Relaxed structures from a DFT study of interstitial O in amorphous In-Ga-Zn oxide (In:Ga:Zn = 2:3:1)

They can include metastable forms and reference structures, such as a clean host or a free molecule. Learned potentials proposed many of the starting structures, and made any amorphous part.

A periodic cell (Ga36In24O103Zn12), relaxed in r2SCAN:
175
Lattice="12.9229 0 0 0 12.9229 0 0 0 12.9229" pbc="T T T"
Zn 12.544 3.473 0.034
O 7.444 8.422 0.064
O 3.571 2.359 0.234
Ga 2.837 4.082 0.278
Zn 6.213 4.515 0.43
O 8.595 2.674 0.573
O 1.116 4.551 0.627
O 1.792 7.735 0.585
Ga 9.503 4.257 0.681
O 8.073 5.52 0.716
Zn 1.245 11.352 0.73
Zn 10.451 11.564 0.898
Ga 12.167 8.807 0.991
O 6.305 1.122 1.089
O 5.72 10.964 1.078
O 4.56 8.404 1.18
Ga 2.916 9.086 1.172
O 10.485 9.606 1.17
O 3.787 12.649 1.196
O 11.663 2.208 1.261
Ga 7.082 12.27 1.295
O 1.156 0.268 1.378
Ga 2.746 1.173 1.503
Zn 4.775 6.595 1.464
O 3.647 5.094 1.631
O 8.872 12.784 1.59
O 12.106 7.171 1.836
In 6.439 9.115 1.795
Ga 7.342 2.407 1.878
In 1.07 6.209 1.884
O 0.18 10.14 1.922
Ga 12.521 0.812 2.076
O 6.177 3.815 2.169
O 9.826 4.387 2.511
O 8.152 10.037 2.59
O 2.89 10.238 2.618
O 11.395 12.332 2.579
O 2.584 2.586 2.691
Zn 7.837 5.965 2.663
O 6.321 7.152 2.7
Ga 9.671 9.088 2.801
Zn 11.374 3.117 2.939
In 4.517 11.542 2.933
O 12.758 4.671 3.076
In 4.223 3.797 3.237
In 11.028 6.034 3.206
O 6.556 12.309 3.183
O 9.291 7.277 3.26
In 9.593 0.252 3.496
O 0.172 1.836 3.567
O 7.967 1.917 3.552
O 1.884 7.147 3.596
Ga 12.367 10.719 3.593
Ga 1.123 3.443 3.719
O 5.706 9.836 3.875
Zn 2.285 9.174 4.047
O 10.79 9.859 4.088
O 4.224 0.359 4.186
Zn 7.464 10.713 4.306
O 10.556 1.916 4.412
In 6.238 0.988 4.46
O 2.496 4.409 4.525
O 4.751 5.792 4.471
O 7.629 5.174 4.59
In 5.528 7.888 4.552
O 5.492 3.004 4.723
In 8.973 3.38 4.694
Ga 2.965 6.271 4.811
O 12.72 12.106 4.813
O 11.787 7.045 4.911
O 0.608 9.652 4.891
O 10.336 4.897 5.042
O 8.562 12.256 5.032
O 3.605 8.259 5.302
Ga 6.004 4.642 5.388
In 12.5 1.24 5.481
In 8.645 6.832 5.532
O 0.14 3.474 5.624
O 8.448 9.05 5.553
O 10.682 7.316 5.828
O 2.884 10.981 5.784
Ga 1.115 11.442 5.941
In 3.495 0.794 6.021
In 0.503 7.75 6.054
Ga 11.737 4.713 6.182
In 10.51 9.445 6.212
O 6.565 7.52 6.348
O 1.458 0.497 6.39
O 6.171 0.589 6.519
O 2.106 6.238 6.453
O 8.041 3.129 6.614
O 3.404 2.75 6.803
In 1.797 4.089 6.797
Ga 3.369 9.477 6.759
Ga 8.62 12.104 6.851
O 5.593 4.962 7.115
O 7.111 10.957 7.077
O 12.686 5.824 7.274
O 12.115 8.669 7.348
Ga 7.48 9.097 7.254
O 10.19 11.245 7.291
O 11.746 1.107 7.423
O 10.837 3.711 7.473
O 1.86 8.671 7.53
Ga 7.143 1.746 7.611
O 8.667 5.976 7.567
O 0.253 11.165 7.583
Ga 5.515 11.85 7.688
Ga 9.075 4.196 7.772
O 4.697 10.137 7.876
O 3.86 12.878 7.922
O 8.643 0.693 7.968
Ga 5.785 6.599 7.951
O 9.173 8.968 8.127
O 4.164 7.488 8.167
Zn 1.945 1.05 8.339
O 0.921 2.751 8.342
Ga 2.441 6.832 8.31
Ga 12.168 12.488 8.33
In 4.43 3.629 8.436
Ga 12.01 2.708 8.531
Ga 0.265 9.539 8.545
O 2.639 4.891 8.68
O 6.258 2.684 8.882
O 6.739 8.026 8.861
Ga 12.438 6.079 9.09
Ga 9.922 10.58 9.124
O 6.073 12.746 9.204
In 8.885 7.227 9.338
O 0.68 0.052 9.529
O 8.985 3.738 9.542
Ga 9.666 0.871 9.563
O 1.031 7.061 9.589
In 4.857 8.959 9.646
O 10.806 12.331 9.574
O 3.362 2.096 9.655
O 5.397 5.342 9.652
O 11.554 9.808 9.674
Ga 4.342 0.476 9.796
O 12.412 4.368 9.798
O 10.967 6.852 9.855
O 8.317 11.124 9.908
O 11.088 2.015 10.025
O 1.456 9.835 9.956
In 1.655 3.568 10.226
In 7.073 4.057 10.294
Ga 1.557 11.577 10.538
Zn 10.615 4.009 10.621
O 3.304 12.069 10.617
Ga 7.198 12.585 10.694
O 8.383 1.098 10.838
O 7.977 5.969 10.801
O 3.611 7.657 10.835
Ga 11.151 8.448 10.849
O 9.321 8.6 10.991
Ga 4.351 5.98 11.068
O 5.674 10.172 11.071
In 12.394 0.664 11.381
In 1.634 8.303 11.42
O 5.381 0.373 11.492
O 3.065 4.713 11.479
In 7.767 9.906 11.567
O 0.631 2.411 11.652
O 6.053 3.294 11.918
O 0.471 11.853 11.955
O 12.475 8.476 12.107
Ga 7.455 6.757 12.342
In 4.411 11.413 12.348
O 10.859 4.417 12.449
O 7.656 11.85 12.397
O 10.808 -0.001 12.513
O 5.602 6.153 12.495
Ga 5.264 1.784 12.614
O 2.621 10.196 12.639
Zn 9.2 0.975 12.706

A periodic cell (Ga36In24O103Zn12), relaxed in HSE06:
175
Lattice="12.9229 0 0 0 12.9229 0 0 0 12.9229" pbc="T T T"
Zn 12.556 3.495 0.042
O 7.417 8.418 0.062
O 3.578 2.365 0.222
Ga 2.846 4.088 0.27
Zn 6.231 4.503 0.416
O 8.612 2.676 0.606
O 1.134 4.578 0.624
O 1.796 7.756 0.557
Ga 9.503 4.266 0.694
O 8.073 5.525 0.717
Zn 1.264 11.369 0.748
Zn 10.467 11.594 0.906
Ga 12.164 8.822 0.993
O 6.322 1.126 1.062
O 5.717 10.971 1.081
O 4.56 8.407 1.185
Ga 2.925 9.097 1.157
O 10.49 9.626 1.181
O 3.798 12.664 1.195
O 11.714 2.221 1.285
Ga 7.075 12.279 1.283
O 1.172 0.278 1.414
Ga 2.757 1.187 1.497
Zn 4.787 6.6 1.461
O 3.674 5.086 1.611
O 8.865 12.783 1.597
O 12.126 7.186 1.84
In 6.428 9.12 1.79
Ga 7.34 2.4 1.886
In 1.079 6.234 1.861
O 0.172 10.155 1.927
Ga 12.543 0.825 2.114
O 6.161 3.791 2.149
O 9.853 4.411 2.511
O 8.139 10.016 2.596
O 2.897 10.236 2.615
O 11.394 12.361 2.594
O 2.594 2.603 2.68
Zn 7.857 6.016 2.662
O 6.32 7.172 2.715
Ga 9.671 9.097 2.801
Zn 11.383 3.134 2.947
In 4.509 11.553 2.916
O 12.773 4.681 3.072
In 4.223 3.812 3.224
In 11.049 6.045 3.199
O 9.327 7.281 3.236
O 6.532 12.346 3.174
In 9.587 0.268 3.494
O 1.953 7.147 3.53
O 0.196 1.845 3.605
O 7.955 1.926 3.568
Ga 12.364 10.721 3.598
Ga 1.133 3.458 3.714
O 5.694 9.849 3.869
Zn 2.283 9.169 4.043
O 10.792 9.861 4.086
O 4.218 0.342 4.213
Zn 7.426 10.771 4.256
O 10.554 1.921 4.399
In 6.209 1.015 4.465
O 2.506 4.411 4.526
O 4.745 5.81 4.468
O 7.635 5.183 4.593
In 5.523 7.908 4.558
O 5.486 3.029 4.708
In 8.978 3.382 4.698
Ga 2.958 6.28 4.802
O 12.737 12.105 4.811
O 11.825 6.97 4.939
O 0.602 9.632 4.897
O 8.59 12.221 5.009
O 10.327 4.898 5.055
O 3.6 8.263 5.312
Ga 5.996 4.668 5.371
In 12.51 1.24 5.49
O 0.141 3.501 5.636
In 8.68 6.792 5.556
O 8.476 8.956 5.584
O 10.711 7.336 5.759
O 2.857 10.968 5.817
In 3.458 0.757 6.024
Ga 1.094 11.419 5.956
In 0.481 7.764 6.095
Ga 11.743 4.741 6.189
In 10.492 9.443 6.197
O 6.535 7.517 6.346
O 1.443 0.486 6.421
O 2.074 6.241 6.434
O 6.254 0.572 6.5
O 8.079 3.129 6.617
O 3.389 2.72 6.797
In 1.808 4.08 6.782
Ga 3.349 9.464 6.78
Ga 8.583 12.098 6.831
O 5.588 4.956 7.104
O 7.095 10.92 7.055
O 12.661 5.859 7.302
O 12.086 8.697 7.347
Ga 7.48 9.06 7.253
O 10.135 11.214 7.274
O 11.758 1.116 7.418
O 10.851 3.73 7.482
Ga 7.17 1.752 7.597
O 8.688 5.975 7.574
O 1.836 8.662 7.553
O 0.228 11.169 7.595
Ga 5.524 11.816 7.697
Ga 9.091 4.197 7.78
Ga 5.755 6.598 7.932
O 4.674 10.12 7.899
O 3.909 12.869 7.893
O 8.649 0.677 7.966
O 4.137 7.474 8.174
O 9.147 8.953 8.162
O 0.917 2.768 8.347
Ga 2.42 6.815 8.302
Ga 12.188 12.516 8.346
Zn 1.945 1.075 8.356
In 4.429 3.61 8.41
Ga 12.01 2.718 8.532
Ga 0.22 9.554 8.565
O 2.64 4.875 8.651
O 6.261 2.686 8.852
O 6.715 8.001 8.854
Ga 12.427 6.076 9.115
Ga 9.907 10.572 9.102
O 6.077 12.714 9.212
In 8.877 7.22 9.352
O 0.687 0.056 9.544
O 8.971 3.748 9.546
O 10.805 12.314 9.544
Ga 9.673 0.847 9.557
O 3.368 2.075 9.629
O 5.376 5.32 9.643
O 1.038 7.03 9.611
In 4.861 8.938 9.65
O 11.518 9.793 9.687
Ga 4.351 0.457 9.782
O 12.409 4.366 9.809
O 10.957 6.851 9.872
O 8.324 11.11 9.926
O 11.091 2.001 10.011
O 1.408 9.835 9.98
In 1.653 3.577 10.216
In 7.054 4.063 10.27
Zn 10.61 3.99 10.626
Ga 1.562 11.576 10.556
O 3.312 12.053 10.599
Ga 7.21 12.568 10.691
O 8.397 1.071 10.833
O 7.947 5.97 10.793
O 3.611 7.653 10.838
Ga 11.123 8.442 10.87
O 9.296 8.566 11.025
Ga 4.347 5.973 11.06
O 5.67 10.15 11.073
In 12.413 0.686 11.398
In 1.621 8.285 11.406
O 5.372 0.37 11.485
O 3.06 4.704 11.465
O 0.633 2.432 11.642
In 7.757 9.895 11.57
O 6.08 3.28 11.904
O 0.498 11.895 11.972
O 12.46 8.478 12.112
Ga 7.447 6.755 12.339
In 4.423 11.414 12.336
O 7.642 11.832 12.395
O 10.822 0.025 12.508
O 10.85 4.401 12.453
O 5.598 6.14 12.488
Ga 5.268 1.785 12.599
O 2.639 10.226 12.645
Zn 9.2 0.984 12.703

A periodic cell (Ga36In24O103Zn12, charge -1, net moment 1 μB), relaxed in HSE06:
175
Lattice="12.9229 0 0 0 12.9229 0 0 0 12.9229" pbc="T T T"
Zn 12.57 3.508 0.035
O 3.576 2.34 0.094
O 7.371 8.447 0.069
Ga 2.832 4.057 0.217
Zn 5.812 4.621 0.549
O 1.145 4.671 0.454
O 1.669 7.832 0.525
O 8.69 2.697 0.658
Zn 1.228 11.354 0.67
Ga 9.465 4.35 0.757
O 8.089 5.619 0.824
Zn 10.429 11.611 0.904
O 6.334 1.162 0.988
Ga 12.125 8.849 0.973
O 5.678 10.983 1.067
O 3.787 12.701 1.069
O 11.753 2.159 1.217
O 4.455 8.314 1.208
Ga 2.86 9.104 1.162
O 10.434 9.636 1.175
Ga 7.037 12.31 1.228
O 1.168 0.233 1.388
Ga 2.719 1.202 1.37
O 3.922 4.919 1.46
O 8.83 12.767 1.604
Ga 7.347 2.43 1.849
In 0.988 6.24 1.763
In 6.304 9.097 1.761
O 12.081 7.232 1.861
O 0.123 10.2 1.867
Ga 12.551 0.787 2.109
Zn 4.319 6.68 2.117
O 6.167 3.764 2.204
O 2.454 2.718 2.406
O 9.864 4.43 2.613
O 8.033 9.95 2.62
O 2.872 10.331 2.57
O 11.354 12.371 2.589
Zn 7.79 6.119 2.708
Zn 11.341 3.094 2.828
O 12.745 4.572 2.834
O 6.249 7.262 2.843
Ga 9.595 9.085 2.768
In 4.464 11.693 2.832
O 2.439 6.914 3.107
O 6.48 12.428 3.126
In 4.177 3.637 3.184
In 11.098 6.081 3.3
O 9.356 7.29 3.33
In 9.53 0.293 3.505
O 0.212 1.79 3.597
O 7.952 1.957 3.559
Ga 1.075 3.453 3.631
Ga 12.342 10.704 3.552
O 4.044 0.67 3.91
O 5.57 9.935 3.868
O 10.779 9.801 4.027
Zn 2.419 9.536 4.206
Zn 7.285 10.88 4.17
In 6.127 1.084 4.413
O 10.533 1.983 4.372
O 4.702 5.845 4.419
O 2.508 4.305 4.458
O 7.564 5.225 4.582
In 5.464 8.02 4.645
In 8.985 3.495 4.651
Ga 2.897 6.211 4.745
O 0.557 9.566 4.73
O 5.434 3.054 4.752
O 12.426 6.346 4.834
O 12.592 12.059 4.838
O 8.711 11.999 4.961
Ga 5.918 4.728 5.327
O 10.168 5.174 5.257
O 3.487 8.254 5.311
In 12.433 1.292 5.468
O 0.118 3.534 5.585
In 8.666 6.729 5.633
O 8.6 8.783 5.694
In 3.454 0.759 5.935
O 2.71 10.819 5.853
O 5.183 12.333 5.902
In 0.314 7.785 5.96
Ga 1.01 11.495 5.969
Ga 11.876 4.981 6.113
In 10.381 9.772 6.086
O 1.414 0.473 6.274
O 6.895 0.725 6.32
O 2.044 6.154 6.359
O 6.469 7.593 6.402
O 8.216 3.31 6.627
In 1.829 4.005 6.726
O 3.426 2.691 6.78
Ga 8.346 12.249 6.79
Ga 3.218 9.288 6.9
O 5.511 5.022 7.061
O 11.826 8.746 7.095
O 7.044 10.862 7.12
Ga 7.463 9.052 7.32
O 9.95 11.353 7.312
O 11.747 1.145 7.412
O 10.987 3.85 7.44
O 12.652 6.02 7.44
O 1.576 8.575 7.503
O 0.086 11.169 7.549
Ga 7.367 1.961 7.613
O 8.754 6.081 7.653
Ga 5.341 11.701 7.671
Ga 9.255 4.321 7.8
O 3.619 0.042 7.982
O 8.71 0.771 8.041
Ga 5.617 6.639 7.959
O 4.444 10.116 8.01
O 3.956 7.534 8.093
Ga 2.265 6.731 8.245
Zn 1.879 0.985 8.263
O 0.939 2.718 8.331
O 9.051 9.005 8.289
In 4.444 3.636 8.402
Ga 0.054 9.52 8.45
Ga 12.083 12.53 8.351
Ga 12.022 2.763 8.528
O 2.599 4.852 8.603
O 6.324 2.787 8.83
O 6.594 8.01 8.903
Ga 9.79 10.621 9.091
O 5.958 12.727 9.082
Ga 12.407 6.059 9.239
In 8.854 7.269 9.442
O 0.62 0.05 9.5
O 9.005 3.818 9.549
Ga 9.66 0.867 9.628
O 5.347 5.396 9.594
O 11.447 9.77 9.575
O 10.762 12.305 9.601
Ga 4.265 0.504 9.743
O 3.469 2.225 9.726
O 1.035 6.997 9.697
In 4.811 8.952 9.714
O 12.413 4.329 9.858
O 1.319 9.839 9.873
O 8.229 11.169 9.943
O 11.096 2.012 10.017
O 10.938 6.873 9.959
In 1.715 3.52 10.207
In 7.063 4.147 10.307
Ga 1.5 11.567 10.479
O 3.227 12.124 10.631
Ga 7.117 12.611 10.618
Zn 10.603 3.98 10.693
O 8.329 1.109 10.846
O 3.584 7.693 10.842
O 7.984 6 10.858
Ga 11.09 8.509 10.87
Ga 4.336 6.018 11.063
O 9.283 8.665 11.07
O 5.635 10.216 11.079
O 5.381 0.404 11.398
In 12.388 0.695 11.408
O 3.081 4.716 11.424
In 1.584 8.335 11.368
In 7.715 9.949 11.607
O 0.655 2.406 11.652
O 0.44 11.868 11.913
O 6.113 3.383 11.973
O 12.419 8.571 12.092
In 4.375 11.452 12.302
O 5.604 6.185 12.398
Ga 7.384 6.746 12.406
O 7.598 11.891 12.374
O 10.768 0.019 12.478
Ga 5.302 1.835 12.505
O 10.837 4.425 12.52
O 2.618 10.214 12.615
Zn 9.149 0.989 12.699

A periodic cell (Ga36In24O103Zn12, charge -1, net moment 1 μB), relaxed in r2SCAN:
175
Lattice="12.9229 0 0 0 12.9229 0 0 0 12.9229" pbc="T T T"
Zn 12.566 3.49 0.031
O 3.575 2.329 0.107
O 7.398 8.452 0.076
Ga 2.822 4.043 0.224
O 1.131 4.664 0.435
O 1.659 7.819 0.539
O 8.678 2.69 0.642
Zn 5.806 4.63 0.565
Ga 9.465 4.341 0.749
Zn 1.224 11.339 0.661
O 8.094 5.616 0.822
Zn 10.41 11.581 0.886
O 6.313 1.163 1.016
Ga 12.13 8.839 0.972
O 5.683 10.979 1.066
O 3.783 12.686 1.073
O 11.721 2.139 1.192
O 4.457 8.319 1.188
Ga 2.848 9.094 1.169
O 10.427 9.618 1.156
Ga 7.038 12.308 1.241
O 1.168 0.214 1.385
Ga 2.722 1.191 1.394
O 3.913 4.918 1.467
O 8.834 12.76 1.601
In 0.98 6.22 1.776
In 6.312 9.092 1.767
Ga 7.343 2.439 1.851
O 12.063 7.221 1.858
O 0.136 10.183 1.869
Ga 12.539 0.772 2.082
Zn 4.319 6.683 2.091
O 6.19 3.801 2.229
O 2.431 2.727 2.399
O 9.842 4.404 2.616
O 8.044 9.964 2.618
O 2.864 10.329 2.568
O 11.356 12.337 2.568
Zn 7.759 6.064 2.706
Zn 11.323 3.067 2.815
O 12.72 4.548 2.816
O 6.24 7.239 2.826
Ga 9.59 9.064 2.757
In 4.47 11.677 2.845
O 2.445 6.932 3.11
O 6.505 12.397 3.149
In 4.17 3.637 3.197
In 11.086 6.065 3.301
O 9.325 7.273 3.339
In 9.525 0.275 3.51
Ga 12.319 10.725 3.529
O 0.191 1.77 3.579
O 7.949 1.943 3.557
Ga 1.054 3.439 3.639
O 4.019 0.679 3.87
O 5.58 9.923 3.881
O 10.799 9.75 4.006
Zn 2.422 9.525 4.197
Zn 7.308 10.843 4.212
In 6.114 1.071 4.411
O 10.525 1.976 4.38
O 4.701 5.831 4.434
O 2.491 4.31 4.458
In 8.977 3.496 4.648
O 7.56 5.225 4.582
In 5.461 7.993 4.645
Ga 2.892 6.214 4.748
O 5.432 3.041 4.77
O 12.474 6.327 4.804
O 0.568 9.622 4.754
O 12.5 12.046 4.873
O 8.772 11.938 4.983
O 10.177 5.187 5.249
Ga 5.925 4.716 5.344
O 3.479 8.256 5.311
In 12.402 1.284 5.468
O 0.112 3.519 5.571
In 8.665 6.769 5.607
O 8.577 8.847 5.66
O 2.727 10.851 5.831
In 3.432 0.755 5.923
Ga 0.982 11.459 5.936
O 5.204 12.419 5.902
In 0.314 7.784 5.954
Ga 11.881 4.977 6.102
In 10.386 9.818 6.072
O 1.385 0.46 6.244
O 6.989 0.748 6.296
O 2.051 6.156 6.372
O 6.489 7.588 6.408
O 8.205 3.334 6.633
In 1.828 4.001 6.73
O 3.436 2.693 6.777
Ga 8.388 12.265 6.805
Ga 3.226 9.318 6.885
O 5.52 5.02 7.076
O 11.819 8.748 7.089
O 7.06 10.895 7.108
Ga 7.465 9.078 7.309
O 11.724 1.139 7.428
O 10.992 3.843 7.43
O 12.645 6.026 7.428
O 10.016 11.398 7.35
O 1.591 8.587 7.49
Ga 7.384 1.976 7.633
O 8.761 6.105 7.637
O 0.101 11.164 7.551
Ga 5.348 11.731 7.643
Ga 9.265 4.344 7.794
O 3.575 0.04 7.988
Ga 5.641 6.64 7.975
O 4.475 10.13 7.981
O 8.732 0.787 8.061
O 3.977 7.544 8.098
Zn 1.818 0.934 8.23
Ga 2.282 6.741 8.25
O 0.942 2.697 8.327
O 9.072 9.033 8.257
Ga 12.026 12.493 8.334
In 4.449 3.639 8.416
Ga 0.069 9.512 8.445
Ga 12.02 2.754 8.533
O 2.6 4.859 8.616
O 6.333 2.781 8.852
O 6.621 8.027 8.912
Ga 9.791 10.623 9.122
O 5.949 12.767 9.057
Ga 12.409 6.063 9.232
In 8.848 7.291 9.43
O 0.582 0.037 9.495
O 9.024 3.825 9.543
O 5.366 5.41 9.607
O 11.469 9.785 9.576
Ga 4.242 0.517 9.736
Ga 9.658 0.887 9.66
O 1.031 7.017 9.684
In 4.805 8.964 9.706
O 10.755 12.314 9.657
O 3.496 2.25 9.766
O 12.424 4.33 9.857
O 1.348 9.836 9.856
O 8.203 11.186 9.924
O 11.094 2.031 10.042
O 10.936 6.874 9.958
In 1.718 3.513 10.215
In 7.081 4.144 10.326
Ga 1.484 11.567 10.468
O 3.209 12.138 10.636
Ga 7.1 12.634 10.609
Zn 10.609 3.997 10.697
O 8.305 1.145 10.854
O 8.009 6.006 10.867
O 3.588 7.694 10.851
Ga 11.105 8.514 10.865
O 9.296 8.713 11.036
Ga 4.342 6.021 11.076
O 5.633 10.236 11.073
O 5.378 0.401 11.397
In 12.37 0.676 11.4
O 3.091 4.718 11.437
In 1.593 8.344 11.374
In 7.712 9.969 11.612
O 0.662 2.386 11.667
O 0.417 11.834 11.912
O 6.108 3.391 11.993
O 12.43 8.569 12.09
In 4.362 11.454 12.305
O 5.608 6.196 12.418
Ga 7.392 6.75 12.41
O 7.606 11.921 12.376
Ga 5.298 1.833 12.509
O 10.85 4.435 12.524
O 10.743 12.92 12.479
O 2.606 10.194 12.607
Zn 9.134 0.976 12.705

A periodic cell (Ga36In24O103Zn12, charge -1, net moment 1 μB), relaxed in HSE06:
175
Lattice="12.9229 0 0 0 12.9229 0 0 0 12.9229" pbc="T T T"
Zn 12.568 3.512 0.043
O 3.575 2.337 0.087
O 7.371 8.448 0.07
Ga 2.832 4.054 0.218
O 1.146 4.677 0.447
O 1.666 7.836 0.523
Zn 5.813 4.621 0.552
O 8.69 2.696 0.659
Zn 1.226 11.356 0.663
Ga 9.462 4.35 0.758
O 8.083 5.617 0.824
Zn 10.438 11.612 0.916
O 6.334 1.161 0.99
Ga 12.122 8.849 0.97
O 5.676 10.983 1.066
O 3.786 12.7 1.067
O 11.755 2.16 1.223
O 4.454 8.316 1.203
Ga 2.859 9.107 1.161
O 10.431 9.635 1.175
Ga 7.037 12.307 1.228
O 1.164 0.239 1.374
Ga 2.717 1.202 1.364
O 3.926 4.916 1.456
O 8.829 12.766 1.604
Ga 7.349 2.427 1.85
In 0.986 6.242 1.76
In 6.302 9.097 1.762
O 12.077 7.23 1.857
O 0.117 10.206 1.855
Ga 12.551 0.784 2.114
Zn 4.316 6.68 2.108
O 6.167 3.76 2.207
O 2.454 2.723 2.394
O 9.861 4.431 2.615
O 8.031 9.95 2.622
O 2.871 10.331 2.57
O 11.353 12.377 2.6
Zn 7.788 6.117 2.71
Zn 11.336 3.094 2.83
O 12.744 4.568 2.827
O 6.245 7.258 2.84
Ga 9.594 9.088 2.771
In 4.46 11.692 2.832
O 2.445 6.904 3.101
O 6.476 12.425 3.124
In 4.177 3.638 3.184
In 11.095 6.08 3.298
O 9.354 7.291 3.331
In 9.533 0.29 3.506
O 0.222 1.784 3.6
O 7.954 1.955 3.56
Ga 1.076 3.451 3.623
Ga 12.367 10.669 3.565
O 4.041 0.675 3.907
O 5.568 9.933 3.868
O 10.771 9.814 4.029
Zn 2.409 9.522 4.2
Zn 7.282 10.879 4.172
In 6.13 1.08 4.41
O 10.536 1.984 4.376
O 4.701 5.836 4.419
O 2.504 4.299 4.459
O 7.558 5.221 4.583
In 5.464 8.016 4.642
In 8.98 3.492 4.657
Ga 2.898 6.208 4.742
O 0.548 9.477 4.67
O 5.43 3.046 4.756
O 12.416 6.327 4.836
O 12.64 12.04 4.829
O 8.703 12.004 4.961
Ga 5.915 4.722 5.331
O 10.156 5.17 5.263
O 3.489 8.246 5.307
In 12.434 1.302 5.469
O 0.11 3.53 5.587
In 8.659 6.726 5.635
O 8.597 8.781 5.693
O 2.692 10.799 5.847
In 3.469 0.785 5.934
O 5.192 12.351 5.895
In 0.309 7.772 5.954
Ga 1.04 11.551 6.002
Ga 11.866 4.975 6.114
In 10.377 9.769 6.087
O 1.426 0.504 6.29
O 6.898 0.732 6.322
O 2.041 6.154 6.356
O 6.468 7.591 6.401
O 8.206 3.31 6.634
In 1.819 4.013 6.726
O 3.422 2.705 6.788
Ga 8.342 12.249 6.792
Ga 3.216 9.275 6.898
O 5.51 5.021 7.065
O 11.83 8.749 7.09
O 7.038 10.863 7.117
Ga 7.461 9.054 7.319
O 9.945 11.353 7.309
O 11.748 1.145 7.41
O 10.978 3.85 7.444
O 12.651 6.013 7.44
O 1.573 8.567 7.502
Ga 7.362 1.961 7.625
O 0.091 11.177 7.553
O 8.746 6.082 7.656
Ga 5.332 11.707 7.663
Ga 9.247 4.322 7.804
O 3.636 0.039 7.972
O 8.708 0.771 8.045
Ga 5.616 6.641 7.957
O 4.441 10.116 8.002
O 3.953 7.535 8.089
Ga 2.26 6.735 8.245
Zn 1.915 1.026 8.291
O 0.93 2.736 8.331
O 9.049 9.006 8.288
In 4.437 3.644 8.411
Ga 0.056 9.521 8.444
Ga 12.098 12.541 8.361
Ga 12.017 2.765 8.528
O 2.595 4.859 8.606
O 6.314 2.784 8.84
O 6.591 8.012 8.902
Ga 9.794 10.623 9.088
O 5.965 12.725 9.08
Ga 12.403 6.063 9.238
In 8.849 7.272 9.442
O 0.636 0.065 9.5
Ga 9.663 0.865 9.63
O 9.001 3.817 9.552
O 5.344 5.398 9.596
O 11.449 9.77 9.57
O 10.77 12.307 9.6
Ga 4.274 0.5 9.742
O 3.44 2.207 9.704
O 1.03 6.999 9.7
In 4.808 8.957 9.71
O 12.409 4.335 9.864
O 1.321 9.842 9.867
O 8.237 11.17 9.945
O 11.097 2.013 10.018
O 10.933 6.875 9.956
In 1.698 3.54 10.21
In 7.06 4.15 10.311
Ga 1.505 11.571 10.471
O 3.236 12.117 10.623
Ga 7.121 12.611 10.617
Zn 10.6 3.98 10.696
O 8.334 1.107 10.849
O 3.581 7.696 10.838
O 7.98 6.003 10.859
Ga 11.089 8.51 10.867
Ga 4.332 6.022 11.065
O 9.283 8.665 11.07
O 5.637 10.216 11.077
O 5.382 0.407 11.395
In 12.393 0.699 11.416
O 3.084 4.712 11.422
In 1.582 8.341 11.366
In 7.717 9.949 11.607
O 0.653 2.413 11.657
O 0.443 11.868 11.904
O 6.112 3.383 11.975
O 12.417 8.573 12.089
In 4.377 11.45 12.301
O 5.602 6.185 12.399
Ga 7.381 6.748 12.408
O 7.595 11.891 12.373
O 10.773 0.017 12.483
Ga 5.304 1.834 12.509
O 10.835 4.426 12.523
O 2.618 10.215 12.612
Zn 9.153 0.985 12.703
